Relaxed structures from a DFT study of these cases:
- bulk tetragonal (P4mm) BaTiO3; stress-free
- bulk fcc Pd; stress-free
- a shorted capacitor of tetragonal (P4mm) BaTiO3 (001) between Pd(001) electrodes; 17 cation planes thick, ending in BaO, fcc Pd strained to fit the film, abrupt single-domain model

They can include metastable forms, forms that only their symmetry keeps from distorting, and reference structures, such as a clean host or a free molecule. Many lattices were held, and may come from another functional. Learned potentials proposed many of the starting structures, and made any amorphous part.

A periodic stack of film and electrode (9 Ba, 25 O, 10 Pd and 8 Ti atoms), relaxed in r2SCAN+rVV10 with its third lattice vector free:
52
Lattice="3.9652 0 0 0 3.9652 0 0 0 45.4056" pbc="T T T"
Ba 0 0 0.092
O 1.983 0 1.947
O 0 1.983 1.947
Ti 1.983 1.983 2.034
O 1.983 1.983 3.897
Ba 0 0 4.028
O 1.983 0 5.977
O 0 1.983 5.977
Ti 1.983 1.983 6.101
O 1.983 1.983 7.949
Ba 0 0 8.064
O 1.983 0 10.027
O 0 1.983 10.027
Ti 1.983 1.983 10.155
O 1.983 1.983 12.004
Ba 0 0 12.115
O 1.983 0 14.081
O 0 1.983 14.081
Ti 1.983 1.983 14.211
O 1.983 1.983 16.058
Ba 0 0 16.168
O 1.983 0 18.132
O 0 1.983 18.132
Ti 1.983 1.983 18.26
O 1.983 1.983 20.107
Ba 0 0 20.219
O 1.983 0 22.184
O 0 1.983 22.184
Ti 1.983 1.983 22.312
O 1.983 1.983 24.16
Ba 0 0 24.273
O 1.983 0 26.244
O 0 1.983 26.244
Ti 1.983 1.983 26.372
O 1.983 1.983 28.217
Ba 0 0 28.331
O 1.983 0 30.329
O 0 1.983 30.329
Ti 1.983 1.983 30.455
O 1.983 1.983 32.267
Ba 0 0 32.377
Pd 1.983 1.983 35.197
Pd 0 0 35.347
Pd 1.983 0 37.168
Pd 0 1.983 37.168
Pd 1.983 1.983 39.046
Pd 0 0 39.058
Pd 1.983 0 40.937
Pd 0 1.983 40.937
Pd 0 0 42.666
Pd 1.983 1.983 43.124
O 1.983 1.983 45.246
